Relaxed structures from a DFT study of randomly placed H atoms on N sites in Mo2N (I41/amd); 6.2 per 100 lattice sites, or 19% of the N sites

They can include metastable forms, forms that only their symmetry keeps from distorting, and reference structures, such as a clean host or a free molecule. Many lattices were held, and may come from another functional. Learned potentials proposed many of the starting structures, and made any amorphous part.

A periodic cell (12 H, 128 Mo and 52 N atoms), relaxed in PBEsol with the lattice free:
192
Lattice="-6.277 -10.4675 -3.9871 10.4688 -6.2875 -3.9795 2.1005 -6.2782 11.9422" pbc="T T T"
Mo 2.099 -14.665 -6.093
N 4.205 -14.634 -6.005
Mo 4.202 -12.529 -5.886
Mo 4.191 -16.75 -5.85
Mo -2.114 -12.566 -4.168
Mo 2.128 -12.569 -4.151
Mo 6.271 -12.558 -4.108
N 2.071 -14.667 -3.973
Mo -4.182 -10.468 -4.022
N 2.089 -10.491 -3.961
Mo 4.181 -10.47 -4.005
Mo 2.086 -8.388 -3.956
Mo 6.279 -8.336 -4.047
N 10.437 -6.286 -3.963
Mo 4.174 -14.652 -3.89
N 6.262 -14.653 -3.942
N -2.097 -10.477 -3.915
Mo 8.385 -10.504 -3.871
N 6.278 -10.433 -3.924
Mo 0.008 -14.65 -3.797
Mo 0.004 -10.432 -3.848
N 2.096 -16.757 -2.067
Mo -4.189 -12.581 -2.058
Mo 4.186 -12.586 -2.065
N -2.084 -12.545 -2.062
N 2.096 -12.531 -2.057
Mo -4.163 -8.352 -2.061
Mo 0.059 -8.376 -2.08
Mo 4.201 -4.19 -2.142
N 6.283 -16.773 -2.037
Mo 4.194 -16.742 -1.996
Mo 0.005 -12.553 -1.991
N 6.301 -12.578 -2.002
Mo 8.406 -12.569 -2.04
N -2.03 -8.37 -2.03
H 2.095 -8.37 -1.993
Mo 4.146 -8.358 -2.031
N 6.227 -8.38 -1.957
Mo 8.381 -8.354 -2.023
Mo 6.278 -6.292 -2.012
N 2.087 -4.21 -2
Mo 2.08 -14.664 -1.856
Mo 6.238 -14.669 -1.852
Mo 2.086 -10.426 -1.88
Mo 2.101 -6.32 -1.915
N 6.279 -4.182 -1.92
Mo -2.066 -10.463 -1.816
Mo 6.291 -10.471 -1.836
Mo -2.132 -6.28 -1.838
Mo -4.181 -10.471 -0.151
Mo 8.359 -10.467 -0.163
Mo 4.148 -6.281 -0.167
Mo 8.391 -6.276 -0.191
Mo 0.028 -2.086 -0.184
Mo 4.189 -14.696 -0.058
Mo 0.006 -10.502 -0.073
Mo 4.183 -10.467 -0.072
N 0.02 -4.193 -0.056
Mo 4.187 -18.85 -0.029
Mo 2.101 -16.761 0.022
H 4.152 -16.809 0.023
H 0.052 -16.727 -0.008
Mo 0.004 -14.661 -0.04
N -4.177 -12.563 0.045
Mo -2.074 -12.569 0.044
H -0.011 -12.597 -0.009
Mo 2.053 -12.575 0.044
N 4.14 -12.596 0.024
N 0.006 -8.402 0.016
Mo 2.092 -8.373 -0.021
Mo 10.462 -8.368 0.011
Mo 0.003 -6.286 0.033
N 4.205 -4.186 -0.012
Mo 6.235 -16.771 0.053
Mo 6.28 -12.571 0.087
N 8.391 -12.547 0.056
Mo -2.101 -8.361 0.072
N 4.192 -8.359 0.063
Mo 6.3 -8.401 0.133
N 8.386 -8.364 0.086
Mo 2.107 -4.213 0.12
Mo 2.087 -14.704 1.783
Mo 6.274 -14.662 1.819
Mo -2.077 -14.649 1.803
Mo 2.093 -10.527 1.824
Mo 6.212 -18.856 1.881
Mo 2.103 -18.804 1.938
Mo -2.085 -10.508 1.857
Mo 6.289 -10.483 1.89
Mo 2.051 -6.278 1.925
N 4.156 -6.29 1.947
N -0.008 -2.112 1.89
H 4.164 -18.842 1.962
Mo 0.014 -16.751 1.967
Mo 4.204 -16.762 2.026
N 4.169 -14.697 2.031
N 0.015 -14.648 2.045
N 8.363 -14.65 1.998
Mo 0 -12.549 1.953
N 4.175 -10.473 2.028
N 8.403 -10.465 1.951
Mo 10.486 -10.5 2.041
N 0.016 -10.436 2.013
H 0.003 -6.286 1.989
Mo 6.269 -6.289 2.003
Mo 0.016 -4.22 2.029
Mo 4.222 -12.568 2.107
Mo 0.002 -8.323 2.094
Mo 4.216 -4.184 2.107
Mo -4.228 -12.566 2.158
Mo 8.37 -12.56 2.169
Mo 4.232 -8.376 2.16
Mo 8.412 -8.374 2.185
Mo 6.322 -20.936 3.843
Mo 2.091 -4.19 3.814
H 2.144 -18.853 3.929
Mo 2.126 -16.8 3.896
N -2.087 -14.657 3.911
N 2.085 -14.695 3.914
N 6.279 -14.662 3.921
Mo -2.12 -12.564 3.886
Mo 6.289 -12.561 3.861
Mo 10.47 -12.504 3.899
N -2.12 -10.471 3.94
N 2.091 -10.487 3.924
Mo -2.067 -8.378 3.871
Mo 2.071 -8.376 3.905
Mo 6.285 -8.339 3.89
Mo 0.007 -6.291 3.95
Mo 4.21 -18.83 3.992
N 6.262 -18.846 3.971
Mo 6.31 -16.757 4.01
Mo -2.094 -16.74 3.996
Mo -4.195 -14.652 4.042
Mo 2.094 -12.574 3.995
N 6.334 -10.44 3.996
H 10.482 -10.415 4.039
N 2.118 -6.268 4.01
Mo 4.236 -6.275 4.033
Mo 8.376 -14.7 4.105
Mo 4.19 -14.648 4.131
Mo -0.001 -10.465 4.125
Mo 4.205 -10.486 4.123
Mo 8.433 -10.464 4.054
Mo 0.009 -14.668 4.167
Mo 4.198 -8.364 5.808
Mo 2.095 -18.831 5.922
Mo 0.012 -16.752 5.925
Mo 4.236 -16.758 5.891
Mo 8.36 -16.758 5.917
Mo 0.03 -12.564 5.918
Mo 4.142 -12.575 5.865
Mo -0.001 -8.397 5.873
N 2.107 -4.189 5.924
H -2.067 -16.752 5.962
N 2.127 -16.727 5.994
H 6.282 -16.734 5.977
Mo -2.078 -14.678 6.018
Mo 6.304 -14.689 6.019
Mo 2.103 -14.622 6.011
N -2.13 -12.582 5.978
H 2.087 -12.564 5.961
N 6.262 -12.595 5.959
Mo 8.38 -12.585 6.004
N 10.497 -12.526 5.989
Mo -2.066 -10.465 6.042
Mo 2.092 -10.489 6.014
Mo 10.461 -10.47 6.013
N 2.105 -8.377 5.992
N 6.317 -8.375 5.969
Mo 10.469 -14.656 6.079
Mo 6.348 -10.475 6.102
Mo 2.078 -6.277 6.124
Mo 0.023 -14.657 7.804
Mo 0.003 -10.46 7.844
Mo 2.115 -12.562 7.916
N 4.234 -12.575 7.937
Mo 4.194 -10.466 7.857
Mo 8.403 -10.46 7.941
N 4.253 -8.355 7.897
N 0.026 -12.565 8.009
Mo 6.324 -12.561 8.039
H 8.382 -12.533 7.955
N 0.011 -8.327 7.971
Mo 10.43 -12.576 8.06
Mo -2.086 -12.523 8.062
Mo 2.112 -8.35 8.086
Mo 6.346 -8.359 8.053
Mo 2.101 -10.422 9.797
Mo 2.136 -6.265 9.881
N -0.01 -10.472 9.953
Mo 4.193 -8.359 9.993

A periodic cell (12 H, 128 Mo and 52 N atoms), relaxed in PBEsol with the lattice free:
192
Lattice="-8.3893 4.2099 -7.9659 8.3731 4.1993 -7.9539 0.0026 -12.5436 -7.9222" pbc="T T T"
N -0.022 -4.142 -23.824
N -0.021 -2.08 -21.89
Mo -0.007 -4.194 -21.745
Mo -2.094 -4.143 -19.993
Mo 2.069 -4.135 -19.973
N 2.094 -6.23 -19.859
N -2.092 -6.235 -19.81
Mo -0.012 -2.058 -19.787
N -2.113 -2.036 -19.804
Mo 0.03 2.164 -19.782
Mo 4.184 -6.296 -19.699
Mo -4.207 -6.234 -19.744
Mo -0.009 -4.098 -17.997
N -2.114 0.049 -17.965
Mo -0.014 0.083 -18.024
Mo -4.223 -4.152 -17.935
N 2.087 -4.206 -17.887
Mo 4.196 -4.154 -17.935
N -2.118 -4.15 -17.889
N 2.089 0.054 -17.884
Mo -0.001 4.227 -17.921
Mo 2.095 -6.307 -17.773
Mo 2.09 -2.069 -17.761
Mo -2.162 -6.249 -17.715
Mo -2.12 -2.045 -17.714
Mo 4.181 -6.252 -16.025
Mo -4.23 -6.229 -16.026
Mo -4.223 -1.998 -16.013
Mo -0.015 -2.037 -16.016
Mo 4.19 -2.025 -15.954
Mo 0.005 2.19 -15.97
N -4.21 -8.322 -15.854
N -0.012 -4.145 -15.91
Mo -2.137 0.053 -15.872
N -0.001 0.103 -15.94
Mo -2.066 4.228 -15.852
Mo 2.083 4.221 -15.88
H 0.014 4.256 -15.913
Mo -0.017 6.329 -15.931
Mo -6.297 -8.367 -15.766
Mo -2.108 -8.359 -15.765
N 4.185 -8.339 -15.806
Mo -0.016 -6.247 -15.849
Mo -2.115 -4.177 -15.796
Mo 2.087 -4.187 -15.787
Mo 6.277 -4.16 -15.829
N -4.217 -4.096 -15.838
N 4.178 -4.132 -15.839
Mo 2.131 0.027 -15.816
Mo 6.287 -2.012 -14.056
Mo -2.106 2.139 -14.058
Mo 2.093 2.119 -14.082
Mo -6.302 -6.256 -13.958
Mo 2.034 -6.245 -13.997
N -0.011 -2.095 -13.953
Mo -2.11 -2.006 -14.002
Mo 2.081 -2.036 -14.026
Mo -4.194 0.031 -13.952
Mo -2.074 6.297 -13.983
H -0.021 6.271 -13.965
Mo 2.023 6.293 -14.026
Mo -2.087 -6.253 -13.948
H -0.013 -6.273 -13.899
N 4.134 -6.285 -13.922
N -4.189 -6.246 -13.934
Mo 6.272 -6.235 -13.936
N -4.217 -2.056 -13.921
N 4.191 -2.073 -13.868
Mo -6.29 -2.023 -13.864
Mo 4.178 0.023 -13.913
N -4.23 2.113 -13.867
N -0.003 2.156 -13.875
Mo -0.016 4.224 -13.904
Mo -4.201 -8.357 -13.762
Mo -0.02 -8.303 -13.806
Mo -0.012 -4.198 -13.834
Mo 4.183 -4.171 -13.771
Mo -0.011 0.033 -13.835
N 4.206 2.113 -13.843
Mo 4.228 -8.356 -13.7
Mo -4.209 -4.149 -13.745
Mo -2.084 -8.338 -12.064
Mo 2.083 -4.161 -12.112
Mo -2.105 -4.148 -12.123
Mo 6.3 -4.147 -12.095
Mo -2.08 0.038 -12.062
Mo 6.302 0.032 -12.085
Mo -2.108 4.213 -12.051
Mo -6.288 -4.093 -12.006
Mo 2.084 0.028 -12.039
N 2.091 2.126 -11.979
Mo -0.007 6.302 -11.983
Mo 2.093 -8.344 -11.867
Mo -0.005 -6.275 -11.949
N -6.281 -6.186 -11.87
N 2.081 -6.246 -11.918
N -2.149 -2.069 -11.908
N 2.091 -2.078 -11.928
N 6.312 -2.057 -11.948
H -6.299 -2.014 -11.869
Mo -0.017 -2.033 -11.864
Mo -6.287 0.027 -11.941
N -6.299 2.078 -11.947
N -2.109 2.121 -11.949
Mo 2.086 4.209 -11.913
Mo -4.188 -6.286 -11.847
Mo 4.186 -6.293 -11.828
N -2.086 -6.229 -11.845
Mo 4.192 -2.051 -11.767
Mo -4.257 -2.049 -11.827
Mo -4.213 2.108 -11.76
Mo -0.009 2.1 -11.772
Mo 0.004 -10.45 -11.749
Mo 4.191 2.161 -11.737
Mo -0.013 0.038 -10.097
N -2.049 -8.361 -9.976
Mo 0.037 -8.359 -9.966
N -2.091 -4.185 -10.006
N 2.08 -4.206 -10.004
Mo -4.242 0.027 -10.008
N -2.145 -0.007 -9.96
Mo 4.197 0.035 -10.012
N 6.326 0.064 -9.989
N -6.338 4.173 -9.954
Mo -4.208 4.198 -10.03
Mo 0.059 4.194 -10.038
H 2.1 4.195 -9.951
Mo 4.187 4.203 -9.965
Mo 2.089 -10.431 -9.851
H 2.093 -8.351 -9.912
Mo -4.191 -4.134 -9.911
Mo -0.004 -4.145 -9.897
Mo 4.187 -4.136 -9.92
Mo -6.295 -2.077 -9.889
H -6.327 -0.001 -9.935
N 2.083 0.023 -9.948
Mo -6.326 2.05 -9.855
Mo 2.089 2.137 -9.884
Mo 6.3 2.16 -9.851
N -2.052 4.215 -9.94
H 6.273 4.205 -9.945
Mo -2.087 -10.48 -9.849
Mo 2.096 -6.292 -9.829
Mo -2.116 -2.091 -9.801
Mo 2.104 -2.091 -9.827
Mo 6.285 -2.059 -9.822
Mo -2.128 2.109 -9.842
Mo -2.106 -6.251 -9.732
Mo 0.004 -10.435 -8.054
Mo -4.223 2.104 -8.054
Mo 4.195 2.115 -8.08
Mo 2.095 -8.379 -7.958
Mo 0.015 -6.21 -8.033
Mo -4.2 -2.107 -7.997
Mo 0.006 -2.087 -7.993
Mo 4.198 -2.107 -8.005
N 0.009 -0.028 -8.006
Mo 0.001 2.109 -8.029
N -0.008 4.205 -7.964
Mo 2.081 4.191 -7.996
Mo 6.279 4.185 -7.972
N 0.013 -8.309 -7.873
H -4.162 -4.158 -7.94
Mo -2.081 -4.156 -7.916
H 0.019 -4.158 -7.908
Mo 2.083 -4.165 -7.926
H 4.146 -4.158 -7.949
N -4.225 -0.017 -7.921
Mo -2.099 -0.013 -7.867
N 4.238 -0.008 -7.924
Mo 2.102 -0.002 -7.839
Mo -2.059 -2.1 -6.078
Mo 2.051 -2.085 -6.072
Mo -2.11 2.097 -6.123
Mo 2.094 2.056 -6.114
H 0 -2.097 -6.014
N 4.206 2.108 -5.96
N 0.01 -6.243 -5.947
Mo 0.019 -4.175 -5.932
Mo 0.004 -0.019 -5.923
N -4.239 2.091 -5.929
N -0.003 2.107 -5.942
Mo 0.022 -8.354 -5.78
Mo -4.171 0.006 -5.842
Mo 4.168 0 -5.836
Mo 2.076 -0.004 -4.081
N -2.099 -2.086 -3.988
Mo -0.001 -2.083 -4.033
Mo -2.077 0.008 -3.973
N -2.089 2.112 -4.021
N 2.08 2.099 -4.021
Mo -0.056 0.026 -2.063

A periodic cell (12 H, 128 Mo and 52 N atoms), relaxed in PBEsol with the lattice free:
192
Lattice="-8.3779 8.3746 -0.0029 2.0979 2.1011 -11.9143 -10.4761 -10.4704 -3.9627" pbc="T T T"
Mo -10.463 2.027 -14.076
Mo -10.476 -6.275 -13.993
Mo -6.271 -2.083 -13.953
Mo -14.648 2.096 -13.998
N -8.377 -6.284 -13.861
Mo -14.676 -2.071 -13.918
H -12.564 -2.064 -13.871
Mo -10.46 -2.058 -13.934
N -8.402 -2.069 -13.889
N -4.139 -2.097 -13.887
Mo -8.367 0.016 -13.909
Mo -8.38 -8.371 -13.783
Mo -8.388 -4.181 -13.826
Mo -4.221 -4.193 -13.798
Mo -12.566 -4.147 -13.82
Mo -12.575 -0.001 -13.825
N -12.547 2.054 -13.845
Mo -6.354 8.379 -12.063
Mo -6.273 -4.174 -12.032
Mo -10.489 -4.11 -12.029
Mo -10.476 -0.06 -12.01
Mo -14.66 -0.042 -11.981
Mo -2.072 0.008 -12.042
Mo -6.295 0.06 -12.001
N -10.431 2.055 -11.962
N -2.113 2.11 -11.958
Mo -6.295 4.178 -11.982
Mo -2.094 4.21 -11.956
N -10.472 -6.218 -11.886
H -14.621 -2.081 -11.936
Mo -12.57 -2.086 -11.874
H -10.521 -2.077 -11.946
N -6.367 -2.055 -11.86
N -2.116 -2.101 -11.918
N -14.647 2.072 -11.893
H -6.308 2.1 -11.915
Mo -4.224 2.102 -11.869
Mo -10.455 4.183 -11.883
Mo -8.385 6.292 -11.933
N -6.288 6.278 -11.874
Mo -8.378 -6.316 -11.772
Mo -8.461 -2.083 -11.816
Mo -4.22 -2.094 -11.807
Mo -12.551 2.122 -11.754
Mo -8.336 2.094 -11.823
Mo 0.011 2.11 -11.83
Mo -4.185 6.288 -11.74
Mo -4.193 0.032 -10.1
Mo -4.207 4.205 -10.085
Mo -12.568 -4.146 -10.029
Mo -14.679 -2.107 -9.958
Mo -16.755 -0.012 -10.023
Mo -12.561 -0.041 -10.035
N -2.097 -0.021 -9.954
Mo -0.003 0.044 -10.019
Mo -6.32 2.099 -9.963
Mo -12.521 4.18 -9.99
Mo -8.414 4.175 -9.985
N -6.256 8.375 -9.972
N -10.455 -4.186 -9.949
Mo -8.378 -4.197 -9.902
N -6.251 -4.179 -9.932
Mo -10.439 -2.094 -9.945
N -14.672 -0.017 -9.895
N -10.463 0.032 -9.936
Mo -8.375 0.022 -9.905
N -6.281 0.011 -9.921
Mo -10.452 2.119 -9.858
Mo -2.071 2.107 -9.868
H -10.46 4.191 -9.932
N -6.32 4.183 -9.881
N -2.116 4.233 -9.88
Mo -10.45 -6.279 -9.795
Mo -6.301 -6.278 -9.805
Mo -6.343 -2.093 -9.771
Mo -10.472 6.241 -9.838
Mo -6.268 6.28 -9.786
Mo -12.563 -2.093 -8.13
Mo -4.173 -2.085 -8.075
Mo -12.549 2.085 -8.079
Mo 0.007 2.113 -8.052
Mo -8.4 6.28 -8.094
Mo -4.176 6.352 -8.072
Mo -12.583 -6.274 -8.048
Mo -8.369 -6.264 -7.974
Mo -16.762 -2.151 -8.017
Mo -8.39 -2.097 -7.978
N -4.231 0.033 -8.006
Mo -8.386 2.063 -7.994
Mo -10.469 4.177 -7.973
N -4.188 4.236 -7.971
Mo -14.696 -4.176 -7.862
N -12.572 -4.169 -7.94
Mo -10.445 -4.189 -7.867
H -8.397 -4.163 -7.935
Mo -6.323 -4.192 -7.857
N -4.213 -4.193 -7.91
N -16.726 -0.032 -7.911
N -12.516 -0.018 -7.926
H -8.376 -0.016 -7.946
Mo -2.099 0.012 -7.854
Mo -4.177 2.114 -7.901
N -8.377 4.158 -7.888
N -8.35 8.383 -7.94
Mo -6.241 8.381 -7.889
Mo -10.461 -8.377 -7.831
Mo -14.637 0.017 -7.805
Mo -10.423 -0.009 -7.848
Mo -6.33 0.014 -7.832
Mo -6.277 4.149 -7.784
Mo -2.093 4.165 -7.793
Mo -10.474 -6.259 -6.109
Mo -6.275 -6.272 -6.078
Mo -6.284 -2.099 -6.097
Mo -2.093 -2.062 -6.121
Mo -10.461 2.049 -6.121
Mo -8.377 -4.188 -5.96
N -12.566 -2.099 -6.029
Mo -10.459 -2.102 -5.956
N -4.178 -2.079 -5.989
Mo -8.386 0.005 -5.978
N -12.542 2.096 -5.973
Mo -6.263 2.091 -5.996
H -4.196 2.098 -5.951
Mo -2.134 2.107 -6.009
N -4.189 6.247 -5.994
N -8.381 6.267 -6
N -12.581 -6.279 -5.941
N -8.378 -6.28 -5.885
N -16.755 -2.113 -5.936
Mo -14.667 -2.09 -5.928
N -8.366 -2.094 -5.915
Mo -4.176 0.025 -5.907
N -8.359 2.098 -5.892
N -0.031 2.083 -5.949
Mo -4.204 4.161 -5.882
Mo -6.281 6.273 -5.945
Mo -12.572 -4.184 -5.817
Mo -4.209 -4.19 -5.807
Mo -16.726 -0.014 -5.836
Mo -12.558 -0.018 -5.798
Mo -8.324 4.19 -5.797
Mo -8.369 8.371 -5.842
Mo -6.243 -4.186 -4.063
Mo -10.458 -4.132 -4.055
Mo -10.467 -0.058 -4.07
Mo -6.223 -0.001 -4.142
Mo -2.107 0.001 -4.107
Mo -10.478 -8.365 -4.037
N -14.671 -6.221 -4.017
N -10.471 -6.224 -4.007
Mo -14.655 -4.166 -3.984
N -18.789 -2.107 -3.98
H -10.5 -2.094 -3.976
N -6.352 -2.086 -3.989
Mo -14.655 -0.036 -4.022
N -14.669 2.065 -3.974
N -10.462 2.053 -4.015
Mo -4.194 2.086 -3.985
Mo -6.275 4.203 -4.031
N -10.455 6.269 -4.04
H -6.262 6.285 -3.983
Mo -16.676 -2.12 -3.856
H -14.633 -2.124 -3.921
Mo -12.564 -2.12 -3.946
Mo -4.204 -2.112 -3.876
Mo -12.561 2.094 -3.868
N -6.292 2.102 -3.891
N -2.095 2.099 -3.918
Mo -10.464 4.18 -3.948
Mo -8.346 6.279 -3.909
Mo -12.578 -6.266 -3.837
Mo -8.379 -6.306 -3.787
Mo -8.466 -2.091 -3.841
Mo -8.388 2.155 -3.799
Mo -4.194 4.231 -2.153
Mo -4.194 -0.005 -2.113
Mo -12.514 4.187 -2.086
Mo -8.398 4.201 -2.056
Mo -8.378 8.372 -2.104
N -10.487 0.039 -1.995
Mo -8.388 0.004 -1.96
N -6.298 0.009 -2.046
N -2.103 -0.018 -2.022
H -10.47 4.178 -1.984
Mo -6.277 6.279 -2.029
Mo -6.315 -2.095 -1.875
Mo -10.473 2.129 -1.93
N -6.299 4.189 -1.923
Mo -10.492 6.258 -1.946
Mo -6.329 2.097 -1.797
Mo -2.085 2.105 -1.822
